Relaxed point defects in Sc2Ti2O7 (C2/m)

Each is one defect in a periodic cell, named by the atoms that it adds and removes. Nearby atoms may have rearranged, and its site needn't be the most stable one. Unless it was free, the lattice is the bulk crystal's, which may come from another functional.

Sr in place of one Sc atom (O42Sc11SrTi12, atomic moments summing to 0.9 μB), loosely relaxed in r2SCAN:
66
Lattice="-0.9268 8.8922 5.0868 -0.9268 -8.8922 5.0868 9.5466 4.4461 -0.0084" pbc="T T T"
O 4.536 2.839 1.117
O 1.577 1.517 1.189
O 3.49 -0.13 1.386
O 6.506 4.459 1.357
Ti 1.312 -0.032 2.035
Ti 4.4 4.403 2.054
O 9.07 4.53 2.343
O 2.69 4.355 2.564
O 5.983 -0.031 2.676
Ti 7.403 4.462 3.024
Ti 1.035 -4.409 3.084
Ti 4.23 -0.034 3.085
Ti 0.954 4.436 3.058
O 8.549 0.091 3.625
O 5.265 4.456 3.714
O 8.411 8.89 3.718
O 6.796 -3.107 3.845
O 2.023 -0.007 3.763
O 1.263 -5.938 3.995
O 4.12 1.546 4.01
O 0.935 2.885 4.049
O 7.38 2.924 4.002
O 0.986 5.992 4.025
O 4.239 7.376 4.036
O 1.008 -2.897 4.144
O 4.054 -1.547 4.098
O 7.382 5.974 4.055
Sr 8.578 -1.939 4.966
Sc 2.226 1.679 5.049
Sc 5.427 2.75 4.995
Sc 5.491 6.126 5.048
Sc 2.349 -7.234 5.137
Sc 2.188 -1.628 5.141
Sc 8.61 1.657 5.069
Sc -0.921 2.799 5.082
Sc -0.887 6.095 5.086
Sc 2.289 7.203 5.06
Sc 5.464 11.656 5.133
Sc 5.23 -2.749 5.2
O 6.688 1.552 6.029
O 3.615 5.97 6.015
O 0.213 -1.435 6.148
O 0.342 1.569 6.127
O 3.51 2.916 6.052
O 0.389 7.336 6.085
O 6.735 7.339 6.129
O 6.751 10.46 6.117
O 3.405 -2.918 6.179
O 6.481 -1.527 6.152
O -0.7 4.447 6.423
O 5.663 4.368 6.388
O -0.819 -4.382 6.487
O 2.392 0.033 6.484
Ti 3.499 4.459 7.009
Ti 6.683 0.024 7.068
Ti 6.735 8.912 7.084
Ti 0.349 0.073 7.152
O 1.812 4.641 7.506
O 4.967 0.172 7.627
O -1.336 0.307 7.926
Ti 6.495 4.308 8.035
Ti 3.277 0.041 8.17
O 1.198 -0.002 8.845
O 4.181 4.408 8.829
O 6.404 2.83 9.071
O 3.278 1.574 9.177

Sr in place of one Sc atom (O42Sc11SrTi12, charge +2, atomic moments summing to 0.9 μB), loosely relaxed in r2SCAN:
66
Lattice="-0.9268 8.8922 5.0868 -0.9268 -8.8922 5.0868 9.5466 4.4461 -0.0084" pbc="T T T"
Sc 3.499 1.349 0.257
O 4.483 2.868 1.07
O 1.722 1.319 1.167
O 6.509 4.442 1.331
O 3.623 -0.328 1.423
Ti 4.406 4.409 2.04
Ti 1.341 -0.17 2.104
O 9.102 4.473 2.17
O 2.719 4.437 2.684
O 6.127 0.028 2.878
Ti 7.428 4.396 2.985
Ti 4.342 -0.066 3.143
Ti 0.968 4.461 3.09
O 8.556 -0.099 3.737
O 5.334 4.389 3.681
O 8.386 8.891 3.719
O 0.342 -4.909 3.812
O 6.907 -2.783 3.784
O 1.973 -0.014 3.798
O 4.097 1.533 3.971
O 0.923 2.891 4.049
O 7.448 2.854 3.957
O 0.903 6.053 4.034
O 4.21 7.256 3.959
O 0.902 -2.695 4.058
O 4.033 -1.533 4.14
O 7.459 5.852 4.084
Sc 8.546 10.57 4.926
Sc 5.452 2.7 4.984
Sc 5.483 6.022 5.004
Sc 2.382 7.077 4.981
Sc 5.436 11.712 5.048
Sc 5.286 -2.815 5.074
Sc 2.217 1.676 5.069
Sc -0.917 2.755 5.063
Sc -0.944 -2.728 5.223
Sc 2.196 -1.605 5.248
Sr 8.558 -2.087 5.275
O 6.693 1.492 6.007
O 3.576 5.829 5.996
O 6.649 7.398 5.976
O 6.658 10.393 6.011
O 3.401 -2.971 6.114
O 3.581 2.792 6.087
O 6.438 -1.614 6.248
O 0.222 -1.448 6.245
O 0.355 1.61 6.186
O 5.666 4.36 6.386
O -0.81 4.505 6.382
O 0.489 6.921 6.431
O -0.793 -4.402 6.521
O 2.389 0.037 6.498
Ti 3.575 4.325 7.029
Ti 6.714 8.884 6.97
Ti 6.664 -0.033 7.064
Ti 0.284 0.105 7.221
O 4.969 0.177 7.631
O 1.8 4.352 7.605
Ti 0.365 5.333 7.56
O -1.353 0.391 7.959
Ti 6.39 4.554 8.107
Ti 3.295 -0.019 8.151
O 4.225 4.343 8.759
O 1.191 -0.024 8.891
O 3.309 1.456 9.231
O 6.452 3.064 9.201

Sr in place of one Sc atom (O112Sc31SrTi32, charge -1), relaxed in r2SCAN:
176
Lattice="1.8537 8.8922 -10.1736 -1.8537 8.8922 10.1736 10.8751 0 10.1624" pbc="T T T"
Ti 3.179 8.867 -8.125
O 3.927 8.85 -6.408
Sc 0.939 6.108 -5.108
Sc 4.117 7.198 -5.055
Sc 4.109 10.557 -5.09
Sc 0.925 11.672 -5.083
O 2.185 7.349 -4.072
O 2.202 10.439 -4.05
O 1.113 4.436 -3.768
O 4.254 8.88 -3.716
O 1.087 13.337 -3.71
Ti 2.182 8.889 -3.079
Ti 8.493 8.859 -3.104
O 3.622 4.644 -2.721
O 6.756 8.913 -2.656
Ti 1.953 4.455 -2.022
Ti 5.078 8.89 -2.013
Ti 1.914 13.334 -2.012
O 9.219 8.747 -1.394
O 2.985 8.876 -1.356
O 2.199 2.918 -1.114
O 5.049 10.449 -1.06
O 5.105 7.373 -0.992
O 1.903 11.795 -1.019
O 1.895 14.876 -1.04
O 1.969 5.945 -0.941
Sc -0.001 6.102 0.002
Sc 6.353 6.089 0.002
Sc 3.191 7.219 0.028
Sc 9.517 7.186 -0.01
Sc 3.164 10.549 -0.001
Sc 9.418 10.527 -0.042
Sc 6.324 11.67 -0.032
O 4.469 5.978 1.043
O 7.619 7.306 1.039
O 1.265 7.378 1.018
O 1.267 10.44 1.026
O 7.524 10.363 0.974
O 4.45 11.767 1.028
O 4.469 14.818 0.986
O 1.297 16.241 1.003
O 4.531 2.883 1.07
O 1.645 1.53 1.231
O 9.679 8.872 1.333
O 6.573 4.449 1.364
O 3.366 8.901 1.38
O 0.187 13.339 1.354
O 6.571 13.309 1.354
O 0.098 4.55 1.461
Ti 4.418 4.437 2.032
Ti 1.25 8.901 2.02
Ti 7.596 8.854 2.006
Ti 4.441 13.308 2.011
O 12.262 9.039 2.343
O 2.693 4.461 2.53
O 2.719 13.324 2.528
O 9.098 4.443 2.558
O 5.899 8.828 2.615
Ti 10.58 8.918 3.005
Ti 7.371 4.447 3.068
Ti 0.972 4.464 3.107
Ti 4.167 8.88 3.095
Ti 1.002 13.328 3.066
Ti 7.369 13.353 3.071
O 5.248 4.448 3.726
O 2.059 8.889 3.738
O 8.453 8.899 3.697
O 5.246 13.311 3.72
O 7.342 5.998 4.036
O 10.591 7.384 3.994
O 7.278 14.919 4.03
O 4.155 16.19 4.039
O 4.154 1.521 4.076
O 0.978 2.904 4.078
O 7.341 2.906 4.058
O 0.97 5.992 4.125
O 4.123 7.337 4.08
O 4.152 10.423 4.078
O 10.547 10.416 4.062
O 0.983 11.787 4.052
O 7.358 11.8 4.05
O 1.001 14.868 4.059
Sc 8.634 7.239 5.034
Sc 5.435 2.758 5.081
Sc 5.434 6.117 5.079
Sc 2.232 7.24 5.122
Sc 2.24 10.559 5.102
Sc 8.63 10.557 5.06
Sc 5.435 11.661 5.081
Sc 5.436 14.988 5.08
O 9.899 5.997 6.037
O 6.719 1.531 6.095
O 3.525 2.913 6.098
O 9.892 2.91 6.077
O 3.527 6.003 6.126
O 6.742 7.342 6.072
O 0.323 10.422 6.103
O 6.721 10.429 6.089
O 3.511 11.809 6.107
O 9.884 11.793 6.103
O 3.601 14.934 6.143
O 9.872 14.876 6.105
O 6.71 16.204 6.11
O 0.27 7.392 6.158
O 5.622 4.45 6.433
O 8.81 8.887 6.423
O 5.627 13.312 6.439
O 2.414 8.899 6.462
Ti 3.497 4.451 7.092
Ti 9.9 4.469 7.051
Ti 6.703 8.882 7.065
Ti 9.869 13.332 7.091
Ti 3.5 13.362 7.089
Ti 0.287 8.922 7.154
O 4.969 8.832 7.541
O 1.77 4.447 7.601
O 8.177 4.459 7.628
O 11.336 8.902 7.612
O 8.153 13.33 7.635
O -1.39 9.049 7.828
Ti 6.454 4.434 8.125
Ti 9.619 8.899 8.141
Ti 6.431 13.307 8.148
Ti 3.272 8.854 8.152
O 10.775 4.557 8.698
O 4.296 4.449 8.797
O 1.191 8.875 8.826
O 7.502 8.896 8.78
O 4.294 13.313 8.807
O 10.683 13.34 8.802
O 9.219 1.534 8.92
O 6.338 2.879 9.087
O 6.403 5.973 9.12
O 3.252 7.307 9.12
O 9.609 7.38 9.149
O 9.598 10.441 9.13
O 6.419 11.765 9.13
O 3.345 10.364 9.185
O 6.396 14.819 9.169
O 9.571 16.242 9.155
Sc 7.681 7.214 10.135
Sr 10.873 2.576 10.153
Sc 4.517 6.088 10.157
Sc 1.349 7.188 10.166
Sc 1.452 10.529 10.201
Sc 7.703 10.547 10.161
Sc 4.545 11.67 10.191
Sc 10.871 11.676 10.159
Sc 10.871 15.026 10.159
O 8.906 5.941 11.103
O 5.767 7.368 11.155
O 5.818 10.448 11.219
O 8.966 11.793 11.179
O 8.97 14.872 11.193
O 8.68 2.909 11.271
O 7.884 8.875 11.517
O 1.649 8.748 11.554
Ti 8.92 4.447 12.179
Ti 5.79 8.889 12.173
Ti 8.953 13.333 12.17
O 10.408 8.897 12.712
O 4.112 8.908 12.817
O 7.243 4.63 12.864
Ti 8.687 8.885 13.24
Ti 2.374 8.852 13.265
O 9.754 4.432 13.927
O 6.614 8.88 13.876
O 9.781 13.337 13.867
O 8.678 7.339 14.223
O 8.67 10.43 14.218
Sc 6.753 7.2 15.217
Sc 9.945 11.673 15.241
Sc 9.929 6.107 15.264
Sc 6.763 10.557 15.252
O 6.947 8.853 16.567
Ti 7.691 8.869 18.284

Mn in place of one Sc atom (MnO42Sc11Ti12, charge +4), loosely relaxed in r2SCAN:
66
Lattice="-0.9268 8.8922 5.0868 -0.9268 -8.8922 5.0868 9.5466 4.4461 -0.0084" pbc="T T T"
O 4.568 2.9 0.966
O 0.683 1.752 1.067
O 3.174 0.252 1.314
O 6.516 4.517 1.377
Ti 1.236 -0.018 2.016
Ti 4.42 4.411 2.007
O 2.679 4.318 2.448
O 9.034 4.585 2.403
O 5.841 0.005 2.47
Ti 4.127 0.047 3.033
Ti 1.016 -4.482 3.131
Ti 0.996 4.409 3.058
Ti 7.317 4.458 3.083
O 1.979 -0.007 3.691
O 5.238 4.434 3.722
O 8.429 8.894 3.657
O 8.413 -0.166 3.81
O 0.904 -2.904 3.999
O 7.938 -2.713 4.011
O 4.067 -1.492 4.042
O 7.344 2.88 4.015
O 4.126 1.521 4.076
O 0.965 2.907 4.064
O 1.017 5.95 4.073
O 7.323 5.979 4.088
O 4.172 7.358 4.114
O 0.836 -5.967 4.369
Sc 2.18 -1.666 5.065
Mn 8.617 -1.663 5.074
Sc 2.248 1.702 5.119
Sc 8.586 1.663 5.063
Sc 5.414 2.763 5.074
Sc -0.891 6.069 5.097
Sc 5.429 6.105 5.098
Sc 2.249 7.236 5.064
Sc 8.614 7.211 5.09
Sc 5.541 11.703 5.115
Sc 5.232 -2.691 5.18
O 6.868 -1.504 5.764
O 3.432 -2.91 6.12
O 0.262 -1.541 6.124
O 6.718 1.541 6.148
O 0.355 1.563 6.134
O 3.522 2.96 6.117
O 6.705 7.353 6.14
O 6.766 10.421 6.11
O 3.45 5.955 6.172
O 0.357 7.336 6.17
O -0.764 -4.594 6.34
O 2.403 -0.02 6.429
O -0.697 4.428 6.516
O 5.651 4.402 6.471
Ti 6.714 -0.031 7.034
Ti 0.378 0.012 7.089
Ti 6.663 8.874 7.114
Ti 3.511 4.454 7.172
O 4.982 -0.374 7.356
O -1.34 0.174 7.777
O 1.869 4.193 7.983
Ti 3.328 -0.072 8.102
Ti 6.456 4.408 8.131
O 1.241 0.025 8.776
O 4.551 4.686 8.846
O 3.437 1.508 9.057
O 6.471 2.882 9.073
Sc 1.572 1.721 10.004

Mn in place of one Sc atom (MnO42Sc11Ti12, charge +2, atomic moments summing to 2 μB), loosely relaxed in r2SCAN:
66
Lattice="-0.9268 8.8922 5.0868 -0.9268 -8.8922 5.0868 9.5466 4.4461 -0.0084" pbc="T T T"
O 4.534 2.945 0.942
O 0.59 1.639 1.098
O 3.192 0.262 1.289
O 6.574 4.508 1.373
Ti 1.237 0 1.994
Ti 4.46 4.459 1.975
O 5.817 0.013 2.367
O 2.732 4.412 2.48
O 9.077 4.449 2.544
Ti 4.139 0.059 3.019
Ti 1.032 4.434 3.06
Ti 7.31 4.455 3.103
Ti 0.987 -4.573 3.16
O 2.051 0.002 3.669
O 5.258 4.45 3.716
O 8.449 8.914 3.721
O 8.326 -0.119 3.809
O 0.944 -2.978 4.017
O 4.15 -1.502 3.995
O 7.526 -2.795 4.052
O 4.191 1.521 4.087
O 0.999 2.919 4.063
O 7.342 2.887 4.051
O 1.011 5.981 4.065
O 7.34 5.989 4.078
O 4.155 7.349 4.094
O 0.759 -6.076 4.332
Sc 2.252 -1.694 5.026
Sc -0.928 -2.784 5.091
Sc 5.415 -2.725 5.057
Mn 8.47 -1.588 5.084
Sc 2.272 1.677 5.097
Sc -0.914 2.773 5.1
Sc 5.441 2.8 5.118
Sc -0.9 6.099 5.121
Sc 5.419 6.11 5.115
Sc 2.245 7.256 5.055
Sc 5.54 11.705 5.095
O 6.805 -1.44 5.904
O 3.544 -2.894 6.062
O 0.379 -1.574 6.065
O 0.375 1.544 6.114
O 3.529 2.934 6.109
O 6.713 7.363 6.099
O 6.766 10.424 6.125
O 6.742 1.603 6.203
O 3.414 5.967 6.165
O 0.379 7.353 6.158
O -0.741 -4.523 6.4
O 2.46 -0.029 6.405
O -0.715 4.409 6.534
O 5.598 4.473 6.487
Ti 0.365 -0.024 7.053
Ti 6.737 0.032 7.096
Ti 6.661 8.871 7.105
Ti 3.489 4.438 7.155
O 5.007 -0.251 7.484
O -1.367 -0.046 7.557
O 1.822 4.118 7.924
Ti 3.318 -0.061 8.101
Ti 6.511 4.5 8.171
O 1.206 0.033 8.753
O 4.418 4.538 8.827
O 3.402 1.508 9.076
O 6.502 2.98 9.2
Sc 1.528 1.741 9.979

Mn in place of one Sc atom (MnO42Sc11Ti12, charge -2), loosely relaxed in r2SCAN:
66
Lattice="-0.9268 8.8922 5.0868 -0.9268 -8.8922 5.0868 9.5466 4.4461 -0.0084" pbc="T T T"
O 1.169 1.602 1.033
O 4.404 2.954 0.95
O 3.309 0.048 1.334
O 6.563 4.439 1.351
Ti 1.23 0.081 1.978
Ti 4.436 4.468 1.991
O 5.846 0.008 2.394
O -0.456 -0.045 2.626
O 2.763 4.493 2.604
Ti 4.184 0.015 3.039
Ti 0.912 -4.526 3.113
Ti 0.992 4.446 3.075
Ti 7.362 4.434 3.077
O 2.1 0.007 3.713
O 8.308 -0.001 3.701
O 5.271 4.437 3.711
O 8.458 8.873 3.712
O 0.844 -6.11 3.999
O 7.438 -2.861 4.017
O 0.955 6.043 4.02
O 7.336 5.991 4.041
O 0.997 -2.963 4.083
O 4.219 -1.521 4.051
O 4.203 1.55 4.052
O 1.007 2.885 4.065
O 7.348 2.908 4.094
O 4.156 7.359 4.08
Sc 2.275 -1.673 5.049
Sc 2.171 -7.208 5.059
Mn -0.899 -5.903 5.063
Sc -0.909 -2.842 5.084
Sc 5.534 -2.76 5.064
Sc 2.273 1.653 5.068
Sc -0.921 2.772 5.076
Sc 5.463 2.786 5.106
Sc 5.423 6.096 5.09
Sc 2.212 7.246 5.068
Sc 8.61 10.581 5.064
Sc 5.446 11.687 5.067
O 3.567 -2.877 6.096
O 0.388 -1.551 6.073
O 6.842 -1.605 6.095
O 0.36 1.52 6.086
O 6.727 1.498 6.089
O 3.538 2.884 6.122
O 3.452 5.965 6.1
O 6.712 7.303 6.094
O 0.313 7.4 6.065
O 6.713 10.465 6.094
O -0.618 -4.46 6.437
O 2.467 -0.013 6.438
O -0.758 4.428 6.426
O 5.597 4.464 6.432
Ti 6.76 -0.069 7.048
Ti 0.339 -0.02 7.076
Ti 3.458 4.432 7.113
Ti 6.706 8.881 7.059
O 8.156 4.373 7.525
O 5.015 -0.089 7.606
O 1.757 4.338 7.674
Ti 3.299 -0.008 8.146
Ti 6.463 4.513 8.152
O 1.145 0.008 8.79
O 4.339 4.491 8.801
O 3.256 1.536 9.128
O 6.417 2.948 9.155

Mn in place of one Sc atom (MnO42Sc11Ti12, charge +3, atomic moments summing to 1.2 μB), loosely relaxed in r2SCAN:
66
Lattice="-0.9268 8.8922 5.0868 -0.9268 -8.8922 5.0868 9.5466 4.4461 -0.0084" pbc="T T T"
O 4.558 2.908 0.97
O 0.681 1.659 1.124
O 3.203 0.235 1.307
O 6.521 4.519 1.392
Ti 1.234 -0.014 1.994
Ti 4.418 4.417 2.014
O 5.835 0.005 2.457
O 2.696 4.322 2.487
O 9.043 4.483 2.464
Ti 4.129 0.054 3.038
Ti 1.004 -4.509 3.142
Ti 0.997 4.413 3.061
Ti 7.302 4.45 3.105
O 2.007 0.015 3.681
O 5.237 4.438 3.736
O 8.422 8.888 3.67
O 8.407 -0.113 3.783
O 7.925 -2.794 3.946
O 0.917 -2.915 3.993
O 4.081 -1.495 4.037
O 7.329 2.88 4.041
O 4.149 1.53 4.087
O 0.966 2.919 4.088
O 1.006 5.966 4.054
O 7.333 5.974 4.091
O 4.169 7.35 4.104
O 0.854 -5.992 4.378
Sc 2.19 -1.662 5.042
Mn 8.62 -1.581 5.066
Sc 2.255 1.702 5.107
Sc 8.594 1.661 5.071
Sc -0.93 2.771 5.104
Sc 5.421 2.77 5.107
Sc -0.894 6.075 5.099
Sc 5.425 6.107 5.115
Sc 2.243 7.24 5.055
Sc 5.541 11.704 5.126
Sc 5.249 -2.69 5.189
O 6.857 -1.529 5.768
O 3.431 -2.91 6.117
O 0.293 -1.528 6.098
O 3.523 2.952 6.132
O 0.37 7.342 6.141
O 6.703 7.376 6.107
O 6.769 10.434 6.129
O 6.716 1.531 6.166
O 0.363 1.571 6.153
O 3.436 5.959 6.165
O -0.748 -4.547 6.375
O 2.426 -0.016 6.425
O -0.691 4.427 6.511
O 5.631 4.427 6.49
Ti 6.732 -0.059 7.026
Ti 0.399 0.012 7.078
Ti 6.662 8.88 7.115
Ti 3.502 4.458 7.175
O 4.991 -0.381 7.371
O -1.348 0.075 7.708
O 1.862 4.188 7.974
Ti 3.347 -0.073 8.102
Ti 6.456 4.424 8.161
O 1.236 0.031 8.77
O 4.511 4.664 8.859
O 3.444 1.5 9.071
O 6.46 2.9 9.115
Sc 1.563 1.72 10.003

Mn in place of one Sc atom (MnO112Sc31Ti32, atomic moments summing to 3.9 μB), relaxed in r2SCAN:
176
Lattice="1.8537 8.8922 -10.1736 -1.8537 8.8922 10.1736 10.8751 0 10.1624" pbc="T T T"
Ti 3.098 8.893 -8.153
O 1.395 8.842 -7.575
O 3.939 8.879 -6.444
Sc 0.925 6.104 -5.083
Sc 4.105 7.21 -5.087
Sc 4.11 10.547 -5.089
Sc 0.93 11.656 -5.089
O 2.201 7.34 -4.062
O 2.2 10.414 -4.068
O 1.125 4.437 -3.708
O 4.297 8.877 -3.723
O 1.114 13.325 -3.727
Ti 2.185 8.879 -3.069
Ti 8.56 8.877 -3.086
O 0.465 8.878 -2.533
O 6.842 8.873 -2.544
O 3.651 13.324 -2.545
Ti 1.877 4.409 -1.982
Ti 5.12 8.881 -2.017
Ti 1.93 13.328 -2.015
O 3.009 8.885 -1.364
O 9.386 8.907 -1.371
O 1.917 5.968 -1.04
O 5.095 7.337 -1.032
O 5.108 10.418 -1.021
O 1.912 11.789 -1.023
O 1.915 14.866 -1.021
O 1.695 2.856 -0.946
Sc 0.003 6.102 -0.002
Sc 6.373 6.108 -0.003
Sc 3.19 7.215 -0.006
Sc 9.558 7.219 -0.011
Sc 3.192 10.555 -0.003
Sc 9.602 10.552 -0.024
Sc 0.003 11.663 0.001
Sc 6.386 11.657 -0.001
Sc 0.004 15.003 0.002
O 4.423 2.912 1.001
O 4.466 5.985 1.019
O 1.285 7.344 1.007
O 7.65 7.351 1.012
O 1.281 10.424 1.02
O 7.676 10.43 1.011
O 4.468 11.791 1.018
O 4.458 14.873 1.026
O 1.271 16.248 1.009
O 1.231 1.548 1.072
O 0.211 4.45 1.354
O 6.544 4.429 1.359
O 3.373 8.883 1.357
O 9.753 8.892 1.351
O 0.186 13.329 1.368
O 6.555 13.331 1.357
Ti 4.443 4.443 2.007
Ti 1.262 8.88 2.005
Ti 7.634 8.892 2.001
Ti 4.446 13.328 2.012
O 9.113 13.161 2.431
O -0.459 8.876 2.536
O 5.91 8.9 2.523
O 2.727 13.325 2.549
O 2.733 4.45 2.557
Ti 7.405 13.298 3.047
Ti 1.01 4.43 3.066
Ti 7.366 4.43 3.07
Ti 4.193 8.884 3.066
Ti 10.547 8.872 3.073
Ti 1.005 13.325 3.077
O 5.261 4.43 3.72
O 2.078 8.879 3.716
O 8.441 8.877 3.716
O 5.273 13.323 3.717
O 4.17 1.522 4.063
O 0.983 2.896 4.071
O 7.35 2.89 4.059
O 0.982 5.974 4.051
O 7.349 5.969 4.063
O 4.176 7.344 4.056
O 10.515 7.327 4.061
O 4.167 10.422 4.06
O 10.529 10.423 4.05
O 0.984 11.785 4.067
O 7.349 11.774 4.053
O 7.397 14.824 4.052
O 0.981 14.865 4.066
O 4.166 16.224 4.082
Sc 5.441 2.763 5.082
Sc -0.918 6.103 5.084
Sc 5.441 6.101 5.082
Sc 2.263 7.205 5.075
Sc 8.619 7.208 5.087
Sc 2.255 10.541 5.084
Sc 8.625 10.544 5.081
Sc -0.923 11.656 5.092
Sc 5.44 11.657 5.083
Sc 5.44 14.974 5.085
O 6.714 1.523 6.101
O 3.533 2.89 6.107
O 9.903 2.894 6.095
O 3.533 5.969 6.101
O 9.899 5.977 6.107
O 0.369 7.323 6.102
O 6.706 7.345 6.108
O 0.35 10.419 6.114
O 6.714 10.423 6.106
O 3.528 11.773 6.112
O 9.896 11.786 6.098
O 3.48 14.821 6.117
O 9.901 14.865 6.098
O 6.715 16.226 6.088
O 5.62 4.431 6.446
O 2.441 8.875 6.448
O 8.803 8.88 6.449
O 5.606 13.321 6.45
Ti 3.516 4.43 7.095
Ti 9.87 4.434 7.095
Ti 0.337 8.868 7.091
Ti 6.688 8.885 7.099
Ti 3.472 13.295 7.121
Ti 9.876 13.325 7.088
O 8.146 4.443 7.605
O 4.971 8.898 7.642
O 8.153 13.324 7.615
O 1.769 13.147 7.747
Ti 6.438 4.441 8.157
Ti 3.247 8.892 8.165
Ti 9.62 8.882 8.159
Ti 6.434 13.327 8.154
O 4.337 4.431 8.807
O 10.669 4.469 8.799
O 1.128 8.893 8.814
O 7.508 8.884 8.808
O 4.328 13.331 8.809
O 10.695 13.33 8.797
O 9.666 1.55 9.108
O 6.419 5.983 9.146
O 9.6 10.425 9.145
O 6.411 11.79 9.149
O 6.424 14.872 9.14
O 6.454 2.909 9.162
O 3.23 7.35 9.153
O 9.595 7.347 9.159
O 3.205 10.429 9.156
O 9.608 16.247 9.155
Mn 10.867 2.777 10.17
Sc 4.508 6.108 10.168
Sc 1.323 7.22 10.177
Sc 7.691 7.216 10.171
Sc 1.271 10.554 10.19
Sc 7.688 10.555 10.169
Sc 4.494 11.656 10.167
O 9.167 2.858 11.114
O 8.967 5.971 11.206
O 5.786 7.337 11.197
O 5.773 10.418 11.188
O 8.968 11.791 11.187
O 8.968 14.868 11.186
O 1.502 8.902 11.537
O 7.873 8.885 11.529
Ti 9 4.414 12.149
Ti 5.763 8.88 12.184
Ti 8.951 13.329 12.179
O 4.042 8.868 12.715
O 7.231 13.326 12.71
Ti 8.697 8.878 13.235
Ti 2.324 8.874 13.254
O 9.762 4.436 13.87
O 6.586 8.878 13.89
O 9.768 13.326 13.891
O 8.68 7.339 14.227
O 8.684 10.415 14.23
Sc 6.776 7.211 15.254
Sc 6.774 10.549 15.256
O 6.946 8.88 16.614
O 9.488 8.828 17.741
Ti 7.789 8.893 18.322
